Relaxed structures from a DFT study of Mg on Sc's site at the antiphase boundary on (111) in Al3Sc (Pm-3m); with a shift of 1/2[1-10]

They can include metastable forms, forms that only their symmetry keeps from distorting, and reference structures, such as a clean host or a free molecule. Many lattices were held, and may come from another functional. Learned potentials proposed many of the starting structures, and made any amorphous part.

A periodic cell with the fault and a point defect at one site (90 Al, 1 Mg and 29 Sc atoms), relaxed in r2SCAN:
120
Lattice="8.668 -5.0045 0 0 10.0089 0 -1.3233 -0.764 23.8089" pbc="T T T"
Sc 5.715 -3.372 1.2
Al 1.382 -0.87 1.204
Al 4.272 -0.87 1.204
Al 7.16 -0.87 1.203
Al -0.063 1.632 1.204
Sc 2.827 1.632 1.198
Al 5.716 1.633 1.207
Al 1.383 4.134 1.204
Al 4.272 4.134 1.207
Al 7.16 4.134 1.207
Sc -0.062 6.635 1.2
Al 2.826 6.636 1.203
Al 7.156 -4.205 3.571
Sc 2.825 -1.706 3.557
Al 5.714 -1.708 3.571
Al 1.385 0.8 3.565
Al 4.267 0.801 3.571
Al 7.164 0.8 3.571
Sc -0.065 3.299 3.557
Al 2.827 3.295 3.571
Sc 5.717 3.301 3.574
Al 1.378 5.802 3.571
Al 4.275 5.804 3.571
Al -0.064 8.3 3.571
Al 4.272 -2.538 5.931
Al 7.169 -2.532 5.937
Sc -0.062 -0.036 5.94
Al 2.829 -0.037 5.927
Sc 5.718 -0.032 5.942
Al 1.382 2.468 5.927
Al 4.284 2.473 5.949
Al 7.161 2.468 5.948
Al -0.062 4.968 5.931
Sc 2.831 4.968 5.942
Al 5.718 4.967 5.948
Al 1.392 7.475 5.937
Sc 5.717 -3.351 8.311
Al 1.369 -0.872 8.306
Al 7.156 -0.856 8.305
Al 4.29 -0.849 8.299
Al -0.071 1.621 8.306
Sc 2.809 1.622 8.293
Al 5.714 1.643 8.336
Al 1.41 4.14 8.299
Al 4.28 4.127 8.336
Al 7.17 4.14 8.333
Sc -0.044 6.627 8.311
Al 2.836 6.625 8.305
Sc 2.858 -1.687 10.569
Sc -0.032 3.318 10.569
Al 1.402 0.809 10.715
Al 7.177 0.809 10.731
Mg 5.77 3.331 10.682
Al 4.289 5.811 10.731
Al 7.197 -4.18 10.769
Al 5.75 -1.682 10.773
Al 4.306 0.829 10.76
Al 2.871 3.315 10.76
Al 1.418 5.82 10.773
Al -0.022 8.323 10.769
Al 4.368 -2.462 13.069
Al 0.04 0.023 13.112
Al 2.93 0.031 13.07
Al 5.837 0.029 13.125
Al 1.492 2.521 13.07
Al 7.277 2.508 13.106
Al 0.052 5.014 13.069
Al 2.943 5.04 13.125
Al 5.81 5.048 13.106
Sc 7.265 -2.489 13.265
Sc 4.394 2.537 13.258
Sc 1.477 7.536 13.265
Al 5.819 -3.309 15.545
Al 1.501 -0.793 15.54
Sc 4.388 -0.797 15.542
Al 7.282 -0.794 15.54
Al 0.064 1.697 15.54
Al 2.933 1.693 15.536
Sc 1.504 4.199 15.542
Sc 7.273 4.199 15.538
Al 0.044 6.695 15.545
Al 2.954 6.703 15.54
Al 5.836 1.699 15.551
Al 4.389 4.205 15.551
Al 7.28 -4.136 17.917
Al 2.938 -1.638 17.914
Al 5.838 -1.636 17.919
Sc 1.502 0.867 17.9
Al 4.393 0.873 17.919
Sc 7.283 0.865 17.905
Al 0.05 3.364 17.914
Al 2.952 3.368 17.919
Al 5.827 3.364 17.919
Al 1.502 5.874 17.919
Sc 4.391 5.875 17.905
Al 0.058 8.373 17.917
Al 4.394 -2.463 20.277
Sc 7.283 -2.468 20.292
Al 0.055 0.031 20.277
Al 2.951 0.033 20.276
Al 5.836 0.033 20.28
Al 1.504 2.539 20.276
Sc 4.394 2.537 20.297
Al 7.283 2.54 20.277
Al 0.064 5.037 20.277
Al 2.946 5.037 20.28
Al 5.841 5.037 20.277
Sc 1.504 7.541 20.292
Al 5.837 -3.302 22.646
Al 1.503 -0.801 22.646
Sc 4.392 -0.799 22.649
Al 7.282 -0.801 22.646
Al 0.058 1.702 22.646
Al 2.948 1.702 22.647
Al 5.837 1.702 22.647
Sc 1.504 4.203 22.649
Al 4.393 4.204 22.647
Sc 7.281 4.204 22.649
Al 0.059 6.706 22.646
Al 2.947 6.707 22.646

A periodic cell with the fault and a point defect at one site (90 Al, 1 Mg and 29 Sc atoms), relaxed in r2SCAN:
120
Lattice="8.668 -5.0045 0 0 10.0089 0 -1.3233 -0.764 23.8089" pbc="T T T"
Sc 5.718 -3.371 1.2
Al 1.384 -0.869 1.2
Al 4.275 -0.868 1.202
Al 7.163 -0.869 1.198
Al -0.061 1.633 1.2
Sc 2.829 1.633 1.21
Al 5.718 1.633 1.2
Al 1.386 4.137 1.202
Al 4.274 4.136 1.2
Al 7.164 4.136 1.199
Sc -0.061 6.638 1.2
Al 2.829 6.638 1.198
Sc 2.828 -1.706 3.547
Sc -0.063 3.302 3.547
Sc 5.718 3.302 3.55
Al 7.159 -4.202 3.57
Al 5.715 -1.708 3.569
Al 1.384 0.799 3.574
Al 4.271 0.798 3.576
Al 7.164 0.802 3.567
Al 2.827 3.3 3.576
Al 1.379 5.804 3.569
Al 4.277 5.803 3.567
Al -0.06 8.301 3.57
Al 4.276 -2.529 5.926
Al 7.18 -2.535 5.932
Sc -0.072 -0.041 5.938
Al 2.831 -0.024 5.934
Sc 5.731 -0.042 5.936
Al 1.395 2.464 5.934
Al 4.274 2.467 5.949
Al 7.157 2.465 5.928
Al -0.052 4.968 5.926
Sc 2.829 4.984 5.936
Al 5.713 4.966 5.928
Al 1.395 7.485 5.932
Sc 5.723 -3.368 8.303
Al 1.386 -0.86 8.298
Al 4.285 -0.855 8.29
Al 7.155 -0.861 8.301
Al -0.051 1.631 8.298
Al 5.714 1.63 8.298
Al 1.402 4.138 8.29
Al 4.268 4.133 8.298
Al 7.181 4.146 8.294
Sc -0.056 6.641 8.303
Al 2.832 6.627 8.301
Mg 2.831 1.635 8.377
Sc 2.853 -1.7 10.573
Sc -0.046 3.32 10.573
Sc 5.756 3.323 10.574
Al 1.392 0.803 10.745
Al 7.179 0.814 10.724
Al 4.294 5.81 10.724
Al 7.188 -4.186 10.774
Al 5.745 -1.695 10.773
Al 4.31 0.809 10.786
Al 2.856 3.328 10.786
Al 1.405 5.823 10.773
Al -0.031 8.318 10.774
Al 4.367 -2.48 13.079
Al 0.045 0.026 13.135
Al 2.922 0.02 13.084
Al 5.828 0.027 13.129
Al 1.478 2.521 13.084
Al 7.256 2.519 13.078
Al 0.035 5.022 13.079
Al 2.937 5.034 13.129
Al 5.809 5.024 13.078
Sc 7.263 -2.484 13.279
Sc 4.367 2.521 13.271
Sc 1.481 7.532 13.279
Sc 4.389 -0.803 15.548
Al 7.281 -0.792 15.55
Al 5.842 1.697 15.548
Sc 1.499 4.203 15.548
Al 4.39 4.21 15.548
Sc 7.279 4.203 15.54
Al 2.954 6.702 15.55
Al 5.819 -3.312 15.553
Al 1.505 -0.794 15.555
Al 0.065 1.7 15.555
Al 2.935 1.695 15.56
Al 0.041 6.696 15.553
Al 7.281 -4.135 17.922
Al 2.939 -1.64 17.918
Al 5.838 -1.635 17.923
Sc 1.504 0.868 17.915
Al 4.392 0.871 17.922
Sc 7.282 0.868 17.91
Al 0.05 3.365 17.918
Al 2.95 3.369 17.922
Al 5.826 3.363 17.915
Al 1.503 5.873 17.923
Sc 4.393 5.872 17.91
Al 0.059 8.373 17.922
Al 4.396 -2.463 20.28
Sc 7.286 -2.467 20.294
Al 0.058 0.033 20.283
Al 2.955 0.034 20.28
Al 5.838 0.033 20.283
Al 1.507 2.542 20.28
Sc 4.394 2.537 20.295
Al 7.284 2.541 20.28
Al 0.064 5.039 20.28
Al 2.948 5.039 20.283
Al 5.843 5.038 20.28
Sc 1.507 7.544 20.294
Al 5.839 -3.301 22.645
Al 1.505 -0.8 22.648
Sc 4.395 -0.799 22.647
Al 7.284 -0.799 22.645
Al 0.06 1.704 22.648
Al 2.95 1.703 22.648
Al 5.84 1.704 22.646
Sc 1.506 4.206 22.647
Al 4.396 4.205 22.646
Sc 7.284 4.205 22.648
Al 0.061 6.707 22.645
Al 2.95 6.708 22.645

A periodic cell with the fault and a point defect at one site (90 Al, 1 Mg and 29 Sc atoms), relaxed in r2SCAN:
120
Lattice="8.668 -5.0045 0 0 10.0089 0 -1.3233 -0.764 23.8089" pbc="T T T"
Sc 5.717 -3.37 1.194
Al 1.389 -0.872 1.208
Al 4.274 -0.868 1.201
Al 7.162 -0.87 1.2
Al -0.061 1.639 1.208
Sc 2.83 1.634 1.196
Al 5.719 1.633 1.201
Al 1.385 4.136 1.201
Al 4.274 4.136 1.201
Al 7.16 4.134 1.21
Sc -0.06 6.636 1.194
Al 2.828 6.637 1.2
Sc 5.703 3.293 3.55
Al 7.162 -4.206 3.577
Sc 2.842 -1.712 3.55
Al 5.725 -1.709 3.567
Al 1.382 0.798 3.576
Al 4.264 0.794 3.569
Al 7.162 0.807 3.566
Sc -0.061 3.317 3.55
Al 2.82 3.296 3.569
Al 1.383 5.813 3.567
Al 4.28 5.799 3.566
Al -0.062 8.306 3.577
Al 4.276 -2.537 5.927
Al 7.181 -2.542 5.93
Mg -0.06 -0.035 5.946
Al 2.819 -0.035 5.927
Sc 5.72 -0.035 5.941
Al 1.379 2.459 5.927
Al 4.284 2.473 5.931
Al 7.17 2.478 5.926
Al -0.059 4.971 5.927
Sc 2.83 4.971 5.941
Al 5.731 4.97 5.926
Al 1.389 7.49 5.93
Sc 5.712 -3.362 8.309
Al 1.374 -0.857 8.295
Al 4.288 -0.853 8.299
Al 7.156 -0.869 8.302
Al -0.055 1.618 8.295
Sc 2.848 1.644 8.311
Al 5.728 1.629 8.301
Al 1.406 4.14 8.299
Al 4.275 4.146 8.301
Al 7.185 4.148 8.29
Sc -0.056 6.628 8.309
Al 2.825 6.632 8.302
Sc 2.849 -1.69 10.577
Sc -0.04 3.312 10.577
Sc 5.739 3.313 10.577
Al 1.394 0.805 10.724
Al 7.176 0.808 10.725
Al 4.288 5.81 10.725
Al 7.187 -4.191 10.78
Al 5.743 -1.689 10.777
Al 4.299 0.812 10.777
Al 2.853 3.317 10.777
Al 1.409 5.818 10.777
Al -0.036 8.32 10.78
Al 4.369 -2.48 13.08
Al 0.047 0.027 13.14
Al 2.925 0.018 13.08
Al 5.826 0.026 13.131
Al 1.478 2.524 13.08
Al 7.258 2.524 13.083
Al 0.037 5.024 13.08
Al 2.936 5.033 13.131
Al 5.815 5.024 13.083
Sc 7.263 -2.479 13.28
Sc 4.373 2.524 13.279
Sc 1.484 7.529 13.28
Sc 4.39 -0.801 15.547
Sc 1.501 4.203 15.547
Al 5.82 -3.312 15.555
Al 1.503 -0.792 15.553
Al 7.281 -0.794 15.552
Al 0.065 1.698 15.553
Al 2.931 1.692 15.555
Al 5.843 1.698 15.552
Al 4.392 4.211 15.552
Sc 7.278 4.202 15.554
Al 0.042 6.696 15.555
Al 2.953 6.703 15.552
Al 7.283 -4.135 17.925
Al 2.94 -1.64 17.92
Al 5.839 -1.635 17.924
Sc 1.504 0.868 17.911
Al 4.393 0.87 17.925
Sc 7.283 0.869 17.909
Al 0.05 3.366 17.92
Al 2.95 3.37 17.925
Al 5.827 3.364 17.92
Al 1.504 5.874 17.924
Sc 4.394 5.873 17.909
Al 0.061 8.374 17.925
Al 4.396 -2.463 20.278
Sc 7.285 -2.467 20.294
Al 0.058 0.033 20.284
Al 2.955 0.034 20.279
Al 5.837 0.034 20.282
Al 1.507 2.542 20.279
Sc 4.396 2.538 20.295
Al 7.285 2.541 20.281
Al 0.065 5.038 20.278
Al 2.948 5.038 20.282
Al 5.843 5.038 20.281
Sc 1.506 7.542 20.294
Al 5.84 -3.3 22.645
Al 1.506 -0.801 22.645
Sc 4.394 -0.799 22.649
Al 7.284 -0.8 22.643
Al 0.059 1.704 22.645
Al 2.95 1.703 22.643
Al 5.838 1.703 22.645
Sc 1.505 4.205 22.649
Al 4.394 4.204 22.645
Al 0.062 6.708 22.645
Al 2.949 6.708 22.643
Sc 7.283 4.205 22.66

A periodic cell with the fault and a point defect at one site (90 Al, 1 Mg and 29 Sc atoms), relaxed in r2SCAN:
120
Lattice="8.668 -5.0045 0 0 10.0089 0 -1.3233 -0.764 23.8089" pbc="T T T"
Sc 5.718 -3.356 1.2
Al 8.6 -3.37 1.201
Al 4.269 -0.864 1.202
Al 7.168 -0.865 1.201
Sc 2.816 1.626 1.201
Al 5.718 1.638 1.212
Al 1.386 4.129 1.202
Al 4.278 4.133 1.212
Al 7.159 4.133 1.214
Sc -0.048 6.63 1.2
Al 2.835 6.64 1.201
Al 1.382 9.133 1.201
Al 7.152 -4.212 3.574
Sc 2.826 -1.705 3.555
Al 5.716 -1.709 3.572
Al 1.385 0.799 3.57
Al 4.273 0.805 3.573
Al 7.159 0.808 3.57
Sc -0.063 3.3 3.555
Al 2.834 3.298 3.573
Mg 5.716 3.3 3.566
Al 1.378 5.805 3.572
Al 4.28 5.796 3.57
Al -0.072 8.3 3.574
Al 4.268 -2.542 5.931
Al 7.177 -2.537 5.936
Sc 5.718 -0.05 5.944
Sc -0.045 -0.026 5.944
Al 2.837 -0.037 5.931
Al 1.387 2.476 5.931
Al 4.283 2.473 5.93
Al 7.164 2.47 5.923
Al -0.067 4.968 5.931
Sc 2.815 4.977 5.944
Al 5.721 4.969 5.923
Al 1.391 7.484 5.936
Sc 5.721 -3.367 8.314
Al 1.381 -0.868 8.302
Al 4.291 -0.859 8.299
Al 7.159 -0.865 8.302
Al -0.061 1.63 8.302
Sc 2.829 1.633 8.314
Al 5.718 1.62 8.296
Al 1.401 4.145 8.299
Al 4.262 4.142 8.296
Al 7.186 4.149 8.291
Sc -0.056 6.638 8.314
Al 2.83 6.632 8.302
Sc 2.85 -1.691 10.574
Sc -0.04 3.314 10.574
Sc 5.74 3.314 10.558
Al 1.398 0.807 10.728
Al 7.174 0.806 10.726
Al 4.285 5.81 10.726
Al 7.187 -4.191 10.777
Al 5.743 -1.69 10.777
Al 4.299 0.814 10.776
Al 2.855 3.316 10.776
Al 1.408 5.818 10.777
Al -0.036 8.319 10.777
Al 4.37 -2.482 13.078
Al 0.048 0.028 13.126
Al 2.928 0.021 13.078
Al 5.826 0.027 13.129
Al 1.482 2.525 13.078
Al 7.259 2.526 13.076
Al 0.036 5.026 13.078
Al 2.937 5.032 13.129
Al 5.817 5.023 13.076
Sc 7.264 -2.48 13.277
Sc 4.376 2.526 13.278
Sc 1.484 7.53 13.277
Sc 4.391 -0.8 15.544
Al 7.283 -0.794 15.55
Sc 1.502 4.203 15.544
Sc 7.279 4.203 15.543
Al 2.954 6.704 15.55
Al 5.822 -3.311 15.554
Al 1.505 -0.794 15.55
Al 0.065 1.7 15.55
Al 2.933 1.694 15.553
Al 5.843 1.699 15.551
Al 4.393 4.211 15.551
Al 0.043 6.698 15.554
Al 7.283 -4.135 17.921
Al 2.939 -1.638 17.916
Al 5.839 -1.635 17.921
Sc 1.505 0.869 17.908
Al 4.394 0.87 17.924
Sc 7.284 0.869 17.907
Al 0.051 3.365 17.916
Al 2.951 3.37 17.924
Al 5.829 3.365 17.92
Al 1.504 5.874 17.921
Sc 4.394 5.873 17.907
Al 0.061 8.375 17.921
Al 4.397 -2.463 20.276
Sc 7.286 -2.466 20.294
Al 0.059 0.034 20.279
Al 2.953 0.034 20.278
Al 5.839 0.034 20.281
Al 1.506 2.541 20.278
Sc 4.396 2.538 20.308
Al 7.286 2.541 20.278
Al 0.065 5.039 20.276
Al 2.949 5.039 20.281
Al 5.844 5.04 20.278
Sc 1.507 7.543 20.294
Al 5.841 -3.301 22.646
Al 1.507 -0.801 22.647
Sc 4.395 -0.8 22.646
Al 7.283 -0.801 22.646
Al 0.06 1.705 22.647
Sc 1.504 4.206 22.646
Sc 7.285 4.206 22.647
Al 0.062 6.709 22.646
Al 2.948 6.708 22.646
Al 2.946 1.701 22.655
Al 5.844 1.7 22.654
Al 4.394 4.211 22.654

A periodic cell with the fault and a point defect at one site (90 Al, 1 Mg and 29 Sc atoms), relaxed in r2SCAN:
120
Lattice="8.668 -5.0045 0 0 10.0089 0 -1.3233 -0.764 23.8089" pbc="T T T"
Sc 5.718 -3.372 1.201
Al 1.39 -0.862 1.204
Al 4.268 -0.861 1.204
Al 7.164 -0.87 1.203
Al -0.052 1.635 1.204
Mg 2.829 1.633 1.203
Al 5.709 1.632 1.204
Al 1.389 4.127 1.204
Al 4.268 4.128 1.204
Al 7.163 4.135 1.204
Sc -0.061 6.638 1.201
Al 2.828 6.639 1.203
Al 7.16 -4.198 3.575
Sc 2.827 -1.719 3.558
Al 5.709 -1.709 3.575
Al 1.388 0.801 3.563
Al 4.266 0.802 3.566
Al 7.161 0.806 3.572
Sc -0.075 3.307 3.558
Al 2.828 3.294 3.566
Sc 5.728 3.307 3.557
Al 1.375 5.799 3.575
Al 4.279 5.799 3.572
Al -0.055 8.3 3.575
Al 4.274 -2.535 5.931
Al 7.172 -2.533 5.936
Sc -0.063 -0.036 5.947
Al 2.829 -0.043 5.923
Sc 5.72 -0.036 5.948
Al 1.378 2.472 5.923
Al 4.288 2.476 5.927
Al 7.163 2.466 5.931
Al -0.059 4.969 5.931
Sc 2.829 4.971 5.948
Al 5.717 4.97 5.931
Al 1.393 7.478 5.936
Sc 5.721 -3.37 8.31
Al 1.38 -0.867 8.303
Al 4.29 -0.86 8.301
Al 7.159 -0.867 8.307
Al -0.061 1.628 8.303
Sc 2.833 1.636 8.291
Al 5.719 1.628 8.304
Al 1.4 4.146 8.301
Al 4.269 4.139 8.304
Al 7.179 4.145 8.304
Sc -0.058 6.639 8.31
Al 2.829 6.633 8.307
Sc 2.85 -1.692 10.578
Sc -0.04 3.314 10.578
Sc 5.739 3.313 10.577
Al 1.398 0.807 10.72
Al 7.174 0.806 10.727
Al 4.285 5.81 10.727
Al 7.187 -4.191 10.776
Al 5.743 -1.691 10.777
Al 4.297 0.815 10.772
Al 2.854 3.314 10.772
Al 1.407 5.819 10.777
Al -0.036 8.32 10.776
Al 4.37 -2.48 13.078
Al 0.049 0.028 13.127
Al 2.926 0.019 13.076
Al 5.826 0.027 13.128
Al 1.48 2.524 13.076
Al 7.259 2.524 13.078
Al 0.037 5.025 13.078
Al 2.936 5.032 13.128
Al 5.816 5.025 13.078
Sc 7.264 -2.48 13.277
Sc 4.373 2.525 13.276
Sc 1.485 7.53 13.277
Sc 4.392 -0.801 15.542
Al 7.283 -0.792 15.549
Al 5.844 1.7 15.549
Sc 1.502 4.204 15.542
Al 4.394 4.211 15.549
Sc 7.281 4.204 15.543
Al 2.955 6.704 15.549
Al 5.823 -3.312 15.552
Al 1.505 -0.793 15.552
Al 0.066 1.7 15.552
Al 2.932 1.693 15.555
Al 0.044 6.699 15.552
Al 7.283 -4.135 17.921
Al 2.941 -1.64 17.916
Al 5.839 -1.634 17.919
Sc 1.505 0.869 17.92
Al 4.395 0.869 17.921
Sc 7.284 0.869 17.908
Al 0.051 3.367 17.916
Al 2.95 3.372 17.921
Al 5.83 3.366 17.915
Al 1.505 5.874 17.919
Sc 4.395 5.874 17.908
Al 0.06 8.374 17.921
Al 4.395 -2.463 20.279
Sc 7.284 -2.465 20.291
Al 0.055 0.032 20.288
Al 2.959 0.032 20.284
Al 5.838 0.035 20.281
Al 1.507 2.547 20.284
Sc 4.399 2.54 20.291
Al 7.287 2.541 20.278
Al 0.065 5.038 20.279
Al 2.95 5.039 20.281
Al 5.845 5.04 20.278
Sc 1.507 7.541 20.291
Al 5.842 -3.307 22.645
Sc 4.406 -0.806 22.648
Al 7.291 -0.799 22.645
Al 5.836 1.698 22.645
Sc 1.506 4.219 22.648
Al 4.388 4.206 22.645
Sc 7.272 4.198 22.649
Al 0.057 6.713 22.645
Al 2.953 6.714 22.645
Al 1.505 -0.796 22.654
Al 0.063 1.702 22.654
Al 2.947 1.702 22.653
